Relaxed point defects in Ac2Ti3O9 (I4/mcm)

Each is one defect in a periodic cell, named by the atoms that it adds and removes. Nearby atoms may have rearranged, and its site needn't be the most stable one. Unless it was free, the lattice is the bulk crystal's, which may come from another functional.

O in place of one Ac atom (Ac15O73Ti24, charge -3), loosely relaxed in r2SCAN:
112
Lattice="0 10.8798 0 10.8798 0 0 2.72 2.72 -12.3995" pbc="T T T"
Ti 2.717 2.773 -12.36
Ti 5.386 5.441 -12.356
Ti 2.724 8.106 -12.369
Ti 10.929 5.43 -12.341
O 2.707 2.611 -10.474
O 8.151 2.711 -10.468
O 5.515 5.447 -10.461
O 10.784 5.427 -10.461
O 8.159 8.161 -10.468
O 2.74 8.272 -10.503
O 5.456 10.876 -10.496
O 10.888 10.854 -10.478
Ac 10.918 2.725 -10.188
Ac 5.364 2.784 -10.164
Ac 8.145 5.435 -10.181
Ac 5.397 8.106 -10.182
Ac 10.939 8.117 -10.191
Ac 2.734 10.879 -10.214
Ac 8.171 10.867 -10.187
O 9.458 4.067 -8.456
O 6.814 6.797 -8.459
O 9.51 6.788 -8.461
O 6.793 9.513 -8.469
O 9.53 9.502 -8.478
O 4.108 9.59 -8.46
O 12.287 12.107 -8.47
O 4.124 12.232 -8.462
O 6.817 12.228 -8.473
O 9.537 12.238 -8.463
O 6.77 4.053 -8.449
O 12.262 9.512 -8.44
O 4.063 4.057 -8.338
O 12.648 5.778 -8.34
O 4.15 6.924 -8.315
O 12.006 3.692 -8.228
O 12.157 7.141 -8.175
Ti 8.159 2.73 -8.022
Ti 2.677 2.755 -8
Ti 5.316 5.427 -8.035
Ti 10.871 5.369 -7.982
Ti 8.156 8.129 -8.037
Ti 5.47 10.933 -8.005
Ti 10.919 10.86 -8.021
Ti 2.872 8.266 -7.914
O 2.766 2.664 -6.182
O 8.153 2.703 -6.213
O 5.426 5.433 -6.216
O 10.796 5.417 -6.169
O 8.16 8.16 -6.22
O 5.46 10.899 -6.197
O 10.89 10.864 -6.206
O 2.856 8.293 -6.124
Ti 2.73 2.709 -4.402
Ti 8.156 2.719 -4.408
Ti 5.435 5.432 -4.425
Ti 10.875 5.442 -4.384
Ti 8.157 8.157 -4.423
Ti 5.452 10.883 -4.394
Ti 10.883 10.869 -4.409
Ti 2.741 8.167 -4.334
O 4.083 1.34 -3.962
O 9.51 1.345 -3.987
O 1.35 1.367 -3.985
O 6.794 1.369 -3.976
O 1.373 4.083 -3.979
O 4.095 4.066 -3.974
O 6.807 4.088 -3.995
O 9.521 4.057 -3.98
O 1.354 6.812 -3.994
O 4.078 6.778 -3.958
O 6.789 6.809 -3.992
O 9.499 6.796 -3.973
O 1.376 9.533 -3.965
O 6.822 9.534 -3.98
O 9.535 9.505 -3.983
O 4.115 9.519 -3.934
Ac 5.449 2.719 -2.205
Ac 10.871 2.715 -2.239
Ac 2.709 5.417 -2.211
Ac 8.163 5.424 -2.228
Ac 5.454 8.155 -2.215
Ac 10.879 8.158 -2.213
Ac 2.716 10.89 -2.211
Ac 8.181 10.898 -2.208
O 2.731 2.695 -1.975
O 8.144 2.732 -1.981
O 5.449 5.428 -1.972
O 10.862 5.443 -2.01
O 2.729 8.154 -2.009
O 8.145 8.162 -1.981
O 5.467 10.881 -1.969
O 10.895 10.876 -1.981
O 9.713 1.549 -0.106
O 1.168 3.884 -0.122
O 1.618 6.557 -0.059
O 9.768 7.047 -0.058
Ti 5.436 0.01 -0.001
O 1.635 1.083 -0.031
O 7.049 1.1 -0.023
O 4.332 1.607 -0.028
O 6.547 3.824 -0.022
O 3.832 4.331 -0.021
O 9.247 4.35 -0.044
Ti 5.447 5.421 -0.007
O 7.061 6.533 -0.022
O 4.348 7.057 -0.035
Ti 8.174 8.149 -0.017
Ti 2.717 8.161 -0.015
O 1.121 9.268 -0.049
O 6.545 9.254 -0.009
O 3.827 9.775 -0.04
O 9.274 9.751 -0.039

O in place of one Ac atom (Ac15O73Ti24, charge -2, atomic moments summing to 0.9 μB), loosely relaxed in r2SCAN:
112
Lattice="0 10.8798 0 10.8798 0 0 2.72 2.72 -12.3995" pbc="T T T"
Ti 2.717 2.773 -12.36
Ti 5.379 5.442 -12.356
Ti 10.918 5.416 -12.386
Ti 2.728 8.108 -12.367
O 9.795 9.237 -12.388
O 2.718 2.622 -10.459
O 8.176 2.713 -10.479
O 10.703 5.357 -10.538
O 8.184 8.138 -10.458
O 2.753 8.284 -10.507
O 10.907 10.841 -10.453
O 5.457 10.877 -10.497
O 5.513 5.449 -10.449
Ac 10.93 2.747 -10.195
Ac 5.376 2.791 -10.182
Ac 8.139 5.435 -10.204
Ac 5.402 8.11 -10.198
Ac 10.924 8.117 -10.228
Ac 2.73 10.889 -10.219
Ac 8.178 10.871 -10.207
O 12.312 6.265 -8.852
O 6.849 6.79 -8.452
O 6.815 9.513 -8.458
O 9.547 9.497 -8.486
O 4.142 9.614 -8.455
O 12.276 12.147 -8.451
O 6.828 12.228 -8.477
O 6.783 4.046 -8.44
O 9.454 4.057 -8.432
O 9.62 6.783 -8.437
O 12.274 9.403 -8.426
O 9.546 12.236 -8.448
O 4.133 12.256 -8.447
O 12.109 3.912 -8.277
O 4.072 4.081 -8.346
O 4.143 6.926 -8.317
Ti 8.106 2.717 -7.992
Ti 2.709 2.784 -8.017
Ti 5.328 5.456 -8.037
Ti 8.146 8.155 -8.045
Ti 10.884 10.882 -8.032
Ti 5.477 10.957 -7.99
Ti 10.76 5.291 -7.936
Ti 2.929 8.341 -7.877
O 12.362 6.84 -7.634
O 2.745 2.694 -6.207
O 8.125 2.695 -6.197
O 5.426 5.442 -6.223
O 8.167 8.161 -6.234
O 5.47 10.904 -6.195
O 10.881 10.857 -6.222
O 10.7 5.281 -6.128
O 2.906 8.386 -6.105
Ti 2.724 2.706 -4.416
Ti 8.146 2.711 -4.381
Ti 5.433 5.432 -4.431
Ti 10.857 5.417 -4.351
Ti 8.158 8.15 -4.433
Ti 5.448 10.875 -4.382
Ti 10.878 10.866 -4.419
Ti 2.735 8.168 -4.315
O 4.075 1.339 -3.978
O 9.514 1.332 -3.986
O 1.349 1.359 -3.99
O 6.788 1.359 -3.966
O 1.371 4.07 -3.968
O 4.088 4.063 -3.979
O 6.799 4.083 -3.987
O 1.354 6.805 -4.031
O 4.077 6.776 -3.963
O 6.788 6.805 -3.994
O 9.492 6.787 -3.973
O 1.375 9.531 -3.957
O 6.822 9.522 -3.982
O 9.536 9.493 -3.987
O 9.509 4.039 -3.937
O 4.115 9.517 -3.919
Ac 5.435 2.71 -2.214
Ac 10.881 2.703 -2.237
Ac 2.704 5.409 -2.216
Ac 8.159 5.427 -2.228
Ac 10.876 8.149 -2.223
Ac 5.457 8.154 -2.22
Ac 2.715 10.895 -2.212
Ac 8.182 10.88 -2.22
O 2.738 2.688 -1.963
O 8.141 2.716 -2.008
O 5.444 5.443 -1.968
O 10.871 5.447 -2.015
O 2.727 8.141 -2.02
O 8.145 8.152 -1.965
O 5.451 10.866 -1.986
O 10.896 10.863 -1.966
O 7.052 1.067 -0.082
O 9.715 1.541 -0.111
O 6.545 3.821 -0.06
O 1.171 3.88 -0.118
O 1.628 6.548 -0.062
O 9.774 7.041 -0.055
Ti 5.443 0.011 -0.018
O 1.636 1.08 -0.022
O 4.334 1.6 -0.016
O 3.838 4.325 -0.01
O 9.254 4.334 -0.045
Ti 5.444 5.417 -0.018
O 4.353 7.049 -0.023
Ti 2.715 8.162 -0.018
Ti 8.179 8.15 -0.014
O 6.549 9.238 -0.005
O 1.12 9.259 -0.041
O 9.274 9.747 -0.012
O 3.83 9.763 -0.045

O in place of one Ti atom (Ac16O73Ti23, charge -2), loosely relaxed in r2SCAN:
112
Lattice="0 10.8798 0 10.8798 0 0 2.72 2.72 -12.3995" pbc="T T T"
O 6.967 4.284 -12.387
Ti 5.454 5.499 -12.363
O 3.726 6.39 -12.377
O 9.136 6.503 -12.381
O 6.48 7.038 -12.391
O 4.379 9.115 -12.376
O 7.064 9.724 -12.38
O 11.865 12.444 -12.364
O 4.493 3.591 -12.262
O 3.095 3.413 -11.861
O 2.95 2.761 -10.52
O 10.897 5.426 -10.469
O 8.175 2.69 -10.442
O 5.428 5.442 -10.414
O 2.716 8.136 -10.444
O 8.163 8.149 -10.413
O 10.849 10.835 -10.446
O 5.461 10.861 -10.414
Ac 10.9 2.723 -10.257
Ac 2.748 10.914 -10.27
Ac 8.186 5.434 -10.18
Ac 5.46 8.183 -10.16
Ac 10.888 8.185 -10.175
Ac 8.184 10.868 -10.174
Ac 5.546 2.696 -10.104
Ac 2.726 5.466 -10.144
O 12.265 4.065 -8.468
O 9.571 12.269 -8.45
O 12.311 12.281 -8.545
O 4.089 4.095 -8.402
O 6.827 4.075 -8.412
O 9.546 4.088 -8.444
O 4.099 6.82 -8.444
O 6.825 6.786 -8.43
O 9.549 6.798 -8.432
O 12.251 6.797 -8.422
O 4.08 9.545 -8.438
O 6.799 9.507 -8.4
O 9.524 9.53 -8.392
O 12.256 9.529 -8.45
O 6.85 12.21 -8.382
O 4.105 12.27 -8.442
Ti 8.212 2.72 -7.975
Ti 10.892 5.442 -7.993
Ti 5.456 5.452 -7.999
Ti 2.73 8.191 -8.013
Ti 8.176 8.163 -7.988
Ti 5.449 10.88 -7.976
Ti 10.909 10.897 -7.979
Ti 2.75 2.735 -7.949
O 2.739 2.727 -6.178
O 8.188 2.736 -6.189
O 10.897 5.43 -6.198
O 5.413 5.471 -6.209
O 2.756 8.144 -6.221
O 8.135 8.122 -6.196
O 5.416 10.879 -6.177
O 10.937 10.94 -6.22
Ti 2.708 2.706 -4.362
Ti 8.134 2.732 -4.364
Ti 5.428 5.44 -4.402
Ti 10.879 5.448 -4.385
Ti 2.716 8.159 -4.413
Ti 8.149 8.171 -4.387
Ti 5.452 10.876 -4.358
Ti 10.859 10.878 -4.317
O 1.393 9.492 -4.055
O 1.365 1.4 -4.039
O 6.765 1.367 -3.964
O 9.465 1.381 -4
O 1.368 4.097 -3.955
O 6.771 4.113 -4.035
O 9.525 4.083 -3.968
O 1.336 6.805 -3.961
O 4.059 6.776 -3.969
O 6.764 6.811 -3.96
O 9.506 6.793 -3.957
O 4.081 9.495 -3.956
O 6.798 9.53 -3.952
O 9.493 9.497 -4.044
O 4.05 1.34 -3.924
O 4.076 4.064 -3.933
O 10.915 10.864 -2.337
Ac 5.434 2.718 -2.212
Ac 10.849 2.675 -2.231
Ac 2.713 5.459 -2.236
Ac 8.152 5.452 -2.245
Ac 5.428 8.157 -2.218
Ac 10.881 8.242 -2.19
Ac 2.648 10.839 -2.225
O 8.003 2.847 -2.062
Ac 8.261 10.918 -2.122
O 5.428 5.421 -1.954
O 2.73 8.113 -1.975
O 8.152 8.163 -1.972
O 5.418 10.855 -1.959
O 2.637 2.662 -1.912
O 10.891 5.411 -1.943
O 9.476 1.648 -0.361
O 6.947 1.112 -0.009
Ti 8.143 2.764 -0.033
O 9.201 4.371 -0.005
Ti 0.009 5.431 -0.015
Ti 5.477 5.473 -0.002
O 7.056 6.481 -0.009
O 9.795 7.029 -0.01
Ti 2.679 8.176 -0.003
Ti 8.191 8.209 -0.005
O 1.101 9.02 -0.041
O 6.481 9.213 -0.006
O 3.806 9.739 -0.001
Ti 5.428 10.855 -0.03

O in place of one Ti atom (Ac16O73Ti23, charge -4), loosely relaxed in r2SCAN:
112
Lattice="0 10.8798 0 10.8798 0 0 2.72 2.72 -12.3995" pbc="T T T"
O 7.153 4.385 -12.392
O 6.571 7.097 -12.396
O 7.126 9.801 -12.398
O 3.899 11.892 -12.388
O 6.594 12.51 -12.397
O 12.1 12.334 -11.694
O 2.736 8.183 -10.461
O 8.191 2.739 -10.445
O 10.87 5.448 -10.436
O 5.456 5.461 -10.434
O 8.188 8.183 -10.445
O 10.766 10.734 -10.385
O 5.453 10.864 -10.42
Ac 5.349 2.724 -10.247
Ac 2.711 5.356 -10.232
Ac 8.165 5.476 -10.189
Ac 5.457 8.166 -10.196
Ac 10.877 8.18 -10.188
Ac 2.733 10.925 -10.185
Ac 8.176 10.881 -10.183
Ac 10.863 2.792 -10.06
O 2.776 2.801 -10.037
O 6.781 4.079 -8.5
O 4.1 6.818 -8.484
O 6.831 6.81 -8.455
O 12.259 6.795 -8.451
O 6.802 12.241 -8.452
O 4.114 4.141 -8.352
O 9.478 4.143 -8.399
O 9.535 6.839 -8.427
O 4.093 9.519 -8.43
O 6.801 9.513 -8.43
O 9.489 9.523 -8.367
O 12.25 9.5 -8.428
O 4.115 12.215 -8.374
O 12.225 12.216 -8.398
O 9.508 12.274 -8.415
O 12.184 4.12 -8.336
Ti 2.725 2.717 -8.102
Ti 8.118 2.741 -8.035
Ti 5.43 5.446 -8.026
Ti 10.88 5.478 -7.96
Ti 2.729 8.157 -8.034
Ti 8.161 8.168 -7.963
Ti 5.446 10.875 -8.002
Ti 10.868 10.861 -7.969
O 2.785 2.787 -6.214
O 8.088 2.808 -6.233
O 5.473 5.484 -6.217
O 10.868 5.508 -6.158
O 2.77 8.12 -6.227
O 8.132 8.131 -6.165
O 5.433 10.863 -6.195
O 10.88 10.857 -6.205
Ti 2.735 2.748 -4.455
Ti 8.154 2.771 -4.431
Ti 5.446 5.468 -4.415
Ti 2.727 8.161 -4.418
Ti 5.402 10.894 -4.395
Ti 10.894 5.448 -4.348
Ti 8.163 8.158 -4.34
Ti 10.915 10.918 -4.32
O 1.39 1.419 -4.082
O 9.473 1.407 -4.084
O 6.759 1.419 -4.013
O 4.11 4.092 -3.963
O 6.814 4.124 -3.964
O 9.538 4.085 -3.957
O 1.377 6.813 -3.963
O 4.08 6.797 -3.965
O 6.768 6.807 -4.005
O 1.408 9.503 -4.049
O 4.089 9.52 -3.955
O 9.499 9.497 -3.996
O 6.789 9.557 -3.966
O 4.066 1.354 -3.94
O 1.381 4.107 -3.944
O 9.528 6.795 -3.939
O 10.945 10.955 -2.378
Ac 8.153 10.964 -2.346
Ac 10.885 2.636 -2.186
Ac 5.436 2.755 -2.225
Ac 2.737 5.444 -2.214
Ac 8.156 5.458 -2.205
Ac 5.446 8.168 -2.207
Ac 10.912 8.239 -2.214
Ac 2.637 10.891 -2.174
O 8.055 8.044 -2.054
O 2.744 2.737 -1.951
O 8.155 2.727 -1.993
O 10.904 5.448 -1.965
O 5.448 5.462 -1.976
O 2.737 8.158 -1.971
O 5.458 10.911 -1.951
O 9.381 9.63 -0.698
Ti 5.459 0.044 0
O 1.772 1.133 -0.001
O 7.114 1.073 -0.007
O 9.771 1.755 -0.012
Ti 2.687 2.685 0.001
Ti 8.224 2.677 -0.011
O 1.09 3.811 -0.003
O 6.542 3.848 -0.018
O 9.249 4.405 -0.006
Ti 5.453 5.455 -0.01
Ti 10.877 5.454 -0.011
O 1.678 6.487 -0.008
O 7.104 6.549 -0.021
O 9.826 7.081 -0.026
Ti 2.675 8.189 -0.001
Ti 8.181 8.193 -0.002
O 6.616 9.289 -0.006

O in place of one Ti atom (Ac16O73Ti23, charge -1, atomic moments summing to 0.9 μB), loosely relaxed in r2SCAN:
112
Lattice="0 10.8798 0 10.8798 0 0 2.72 2.72 -12.3995" pbc="T T T"
O 6.934 4.28 -12.37
Ti 10.897 5.48 -12.397
Ti 5.484 5.562 -12.377
O 9.156 6.514 -12.38
O 6.492 7.058 -12.391
O 11.911 7.133 -12.379
O 4.381 9.135 -12.379
O 9.778 9.217 -12.396
O 7.069 9.738 -12.371
Ti 5.428 10.886 -12.396
O 6.496 12.492 -12.397
O 11.82 12.477 -12.391
O 4.248 3.607 -12.33
O 3.089 2.914 -12.082
O 2.891 2.813 -10.696
O 5.394 5.431 -10.453
O 8.173 2.702 -10.439
O 10.828 5.475 -10.416
O 8.162 8.15 -10.405
O 2.723 8.165 -10.437
O 5.466 10.865 -10.411
O 10.851 10.852 -10.447
Ac 10.881 2.735 -10.254
Ac 2.702 5.507 -10.19
Ac 8.187 5.45 -10.169
Ac 10.884 8.179 -10.158
Ac 2.743 10.873 -10.229
Ac 8.18 10.867 -10.162
Ac 5.555 2.71 -10.117
Ac 5.456 8.198 -10.146
O 4.06 4.078 -8.468
O 12.273 4.051 -8.513
O 4.086 12.29 -8.47
O 12.308 12.285 -8.534
O 6.81 4.078 -8.424
O 9.532 4.09 -8.427
O 4.095 6.817 -8.435
O 6.804 6.78 -8.428
O 9.537 6.806 -8.385
O 12.252 6.797 -8.419
O 4.076 9.548 -8.416
O 6.789 9.518 -8.387
O 9.517 9.537 -8.379
O 12.25 9.529 -8.429
O 6.836 12.228 -8.394
O 9.56 12.272 -8.435
Ti 8.208 2.725 -7.98
Ti 5.44 5.448 -8
Ti 10.892 5.443 -8.01
Ti 2.726 8.182 -8.003
Ti 8.173 8.167 -7.981
Ti 5.451 10.888 -7.983
Ti 10.909 10.905 -7.971
Ti 2.74 2.737 -7.919
O 8.163 2.749 -6.197
O 2.75 2.766 -6.16
O 5.405 5.408 -6.21
O 10.924 5.401 -6.21
O 2.75 8.135 -6.219
O 8.116 8.127 -6.196
O 5.426 10.913 -6.188
O 10.943 10.943 -6.218
Ti 2.712 2.714 -4.353
Ti 8.154 2.726 -4.393
Ti 5.431 5.429 -4.403
Ti 10.88 5.44 -4.403
Ti 2.72 8.151 -4.42
Ti 8.154 8.158 -4.395
Ti 5.459 10.882 -4.378
Ti 10.864 10.878 -4.322
O 1.403 9.491 -4.051
O 9.499 9.489 -4.052
O 1.381 1.397 -4.04
O 6.783 1.369 -3.95
O 9.473 1.377 -4.026
O 6.791 4.094 -3.975
O 9.529 4.073 -3.968
O 1.344 6.801 -3.973
O 4.071 6.769 -3.982
O 6.77 6.796 -3.975
O 9.509 6.782 -3.977
O 4.094 9.499 -3.975
O 4.069 1.343 -3.934
O 1.367 4.09 -3.936
O 4.089 4.061 -3.914
O 6.808 9.535 -3.949
Ac 2.685 10.841 -2.265
O 10.898 10.878 -2.318
Ac 5.456 2.713 -2.203
Ac 10.854 2.665 -2.209
Ac 8.165 5.447 -2.235
Ac 2.715 5.471 -2.236
Ac 5.436 8.148 -2.227
Ac 10.885 8.232 -2.204
Ac 8.245 10.895 -2.165
O 8.112 2.767 -1.973
O 2.743 8.12 -1.974
O 8.146 8.149 -1.979
O 5.414 10.862 -1.954
O 2.645 2.647 -1.908
O 5.431 5.429 -1.941
O 10.875 5.429 -1.943
O 6.978 1.119 -0.014
O 9.676 1.776 -0.021
O 1.036 3.733 -0.002
Ti 5.504 5.482 0.001
Ti 10.881 5.452 -0.023
O 9.791 7.055 -0.01
Ti 8.194 8.213 -0.005
O 1.089 8.967 -0.025
O 6.461 9.221 -0.002
Ti 5.436 10.855 -0.028

O in place of one Ti atom (Ac16O73Ti23, charge -3, atomic moments summing to 0.9 μB), loosely relaxed in r2SCAN:
112
Lattice="0 10.8798 0 10.8798 0 0 2.72 2.72 -12.3995" pbc="T T T"
O 7.142 4.382 -12.396
O 6.551 7.104 -12.395
O 7.159 9.805 -12.396
O 3.936 11.896 -12.392
O 12.243 12.46 -11.735
O 2.725 8.186 -10.458
O 8.196 2.741 -10.437
O 5.456 5.464 -10.436
O 10.867 5.462 -10.427
O 8.186 8.184 -10.443
O 10.844 10.816 -10.442
O 5.472 10.853 -10.422
Ac 5.348 2.717 -10.26
Ac 2.712 5.353 -10.238
Ac 8.153 5.469 -10.188
Ac 5.437 8.162 -10.184
Ac 10.889 8.151 -10.162
Ac 2.737 10.921 -10.184
Ac 8.153 10.893 -10.184
O 2.755 2.787 -10.056
Ac 10.851 2.791 -10.054
O 6.773 4.076 -8.488
O 4.09 6.813 -8.471
O 4.105 4.13 -8.357
O 9.477 4.139 -8.389
O 6.827 6.811 -8.448
O 9.533 6.84 -8.419
O 12.257 6.795 -8.436
O 4.088 9.517 -8.425
O 6.805 9.516 -8.427
O 9.499 9.535 -8.422
O 12.242 9.506 -8.43
O 4.114 12.218 -8.374
O 6.799 12.24 -8.444
O 12.214 12.216 -8.378
O 9.51 12.272 -8.41
O 12.178 4.115 -8.326
Ti 2.723 2.718 -8.082
Ti 8.109 2.739 -8.025
Ti 5.428 5.446 -8.024
Ti 10.879 5.475 -7.952
Ti 2.726 8.158 -8.022
Ti 8.158 8.17 -7.99
Ti 5.439 10.878 -8.001
Ti 10.87 10.87 -7.952
O 2.762 2.763 -6.205
O 8.09 2.792 -6.23
O 5.475 5.486 -6.217
O 10.861 5.495 -6.159
O 2.757 8.127 -6.222
O 8.14 8.143 -6.194
O 10.859 10.845 -6.198
O 5.433 10.863 -6.198
Ti 2.725 2.737 -4.446
Ti 8.149 2.757 -4.436
Ti 10.888 5.441 -4.358
Ti 5.44 5.462 -4.421
Ti 2.723 8.161 -4.42
Ti 8.16 8.161 -4.392
Ti 5.397 10.891 -4.403
Ti 10.901 10.906 -4.32
O 1.379 1.408 -4.063
O 9.464 1.398 -4.081
O 6.753 1.413 -4.017
O 1.368 4.096 -3.954
O 4.109 4.092 -3.98
O 6.807 4.121 -3.98
O 9.531 4.079 -3.97
O 1.372 6.806 -3.977
O 4.085 6.797 -3.979
O 6.782 6.818 -3.971
O 1.404 9.5 -4.045
O 4.085 9.52 -3.963
O 6.792 9.548 -3.974
O 9.488 9.491 -4.008
O 4.058 1.346 -3.949
O 9.514 6.797 -3.948
O 10.919 10.941 -2.349
Ac 8.131 10.963 -2.342
Ac 10.88 2.636 -2.174
Ac 5.428 2.749 -2.229
Ac 2.726 5.432 -2.231
Ac 8.156 5.424 -2.231
Ac 5.428 8.173 -2.213
Ac 10.917 8.218 -2.214
Ac 2.633 10.883 -2.159
O 2.749 2.739 -1.953
O 8.144 2.738 -1.989
O 5.448 5.464 -1.964
O 10.89 5.456 -1.965
O 2.756 8.139 -1.978
O 8.12 8.105 -1.985
O 5.46 10.908 -1.956
O 9.516 9.742 -0.666
Ti 5.461 0.044 0
O 1.769 1.135 -0.003
O 7.103 1.091 0.001
O 9.771 1.789 -0.012
Ti 2.683 2.673 0
Ti 8.218 2.681 -0.006
O 1.092 3.824 -0.005
O 6.534 3.853 -0.009
O 9.24 4.424 -0.007
Ti 5.401 5.414 -0.006
Ti 10.878 5.446 -0.007
O 1.68 6.486 -0.011
O 7.119 6.536 -0.01
O 9.83 7.113 -0.016
Ti 8.119 8.07 -0.008
Ti 2.684 8.168 -0.003
O 6.655 9.302 -0.006
O 3.907 9.77 -0.001

O in place of one Ti atom (Ac16O73Ti23, charge +1, atomic moments summing to 0.9 μB), loosely relaxed in r2SCAN:
112
Lattice="0 10.8798 0 10.8798 0 0 2.72 2.72 -12.3995" pbc="T T T"
Ti 5.463 5.413 -12.396
O 9.314 6.547 -12.388
O 9.792 9.283 -12.369
O 12.502 9.761 -12.374
O 9.29 11.994 -12.37
O 6.549 12.496 -12.379
O 2.763 2.779 -10.556
O 5.51 5.448 -10.556
O 8.159 2.744 -10.456
O 2.745 8.102 -10.467
O 8.155 8.131 -10.507
O 5.49 10.808 -10.485
O 10.953 5.367 -10.42
O 10.921 10.887 -10.386
Ac 10.888 2.705 -10.21
Ac 2.73 5.405 -10.219
Ac 8.192 5.401 -10.22
Ac 5.457 8.136 -10.231
Ac 10.904 8.131 -10.216
Ac 8.146 10.878 -10.212
Ac 2.775 10.858 -10.132
Ac 5.356 2.713 -10.035
O 12.088 12.041 -8.665
O 6.863 6.795 -8.5
O 9.535 6.815 -8.456
O 6.826 9.47 -8.487
O 9.496 9.485 -8.478
O 4.203 12.052 -8.485
O 6.819 4.069 -8.418
O 9.541 4.087 -8.42
O 4.169 4.426 -8.426
O 4.145 6.747 -8.405
O 12.272 6.709 -8.439
O 4.101 9.377 -8.425
O 12.214 9.412 -8.412
O 6.836 12.218 -8.44
O 9.495 12.214 -8.427
O 12.241 3.998 -8.305
Ti 8.187 2.673 -7.989
Ti 2.679 8.141 -7.976
Ti 8.112 8.185 -8.005
Ti 10.792 10.785 -7.982
Ti 5.446 10.86 -7.985
Ti 5.609 5.467 -7.888
Ti 10.776 5.526 -7.942
O 2.114 3.121 -7.465
O 8.165 2.699 -6.199
O 1.779 3.228 -6.228
O 10.821 5.531 -6.164
O 2.699 8.126 -6.188
O 8.135 8.153 -6.21
O 5.498 10.843 -6.175
O 10.881 10.876 -6.202
O 5.596 5.508 -6.107
Ti 8.167 2.715 -4.404
Ti 10.871 5.459 -4.355
Ti 2.733 8.156 -4.394
Ti 8.166 8.162 -4.414
Ti 5.466 10.862 -4.407
Ti 10.88 10.869 -4.385
Ti 5.483 5.46 -4.332
Ti 2.724 2.732 -4.132
O 9.514 1.347 -3.968
O 1.347 1.372 -4.002
O 4.068 1.361 -4.04
O 6.8 1.371 -3.956
O 4.093 4.078 -4.023
O 9.535 4.068 -3.96
O 1.361 6.818 -3.95
O 1.384 9.529 -3.981
O 4.106 9.508 -3.974
O 9.535 9.502 -3.981
O 1.357 4.128 -3.891
O 6.835 4.081 -3.944
O 4.088 6.796 -3.938
O 6.825 6.829 -3.92
O 9.512 6.802 -3.938
O 6.835 9.522 -3.949
Ac 5.477 2.716 -2.228
Ac 10.863 2.708 -2.22
Ac 8.181 5.436 -2.215
Ac 2.73 5.475 -2.205
Ac 5.455 8.175 -2.226
Ac 10.897 8.168 -2.233
Ac 2.733 10.849 -2.243
Ac 8.171 10.88 -2.234
O 2.748 2.706 -2.149
O 5.492 5.43 -1.992
O 10.864 5.46 -1.957
O 2.732 8.176 -1.964
O 5.446 10.864 -1.957
O 10.891 10.859 -2.019
O 8.168 2.713 -1.949
O 8.184 8.166 -1.917
O 1.646 1.115 -0.104
O 4.36 1.626 -0.087
O 9.79 1.605 -0.055
O 1.15 3.819 -0.067
O 3.855 4.312 -0.109
O 4.349 7.038 -0.056
O 7.06 1.108 -0.004
Ti 8.181 2.695 -0.019
O 9.292 4.31 -0.002
Ti 0.019 5.438 -0.016
Ti 5.45 5.438 -0.025
O 1.628 6.536 -0.017
Ti 2.727 8.174 -0.004
Ti 8.191 8.168 -0.025
O 1.116 9.248 -0.012
O 9.279 9.772 -0.013
Ti 0.025 10.868 -0.023
Ti 5.426 10.875 0
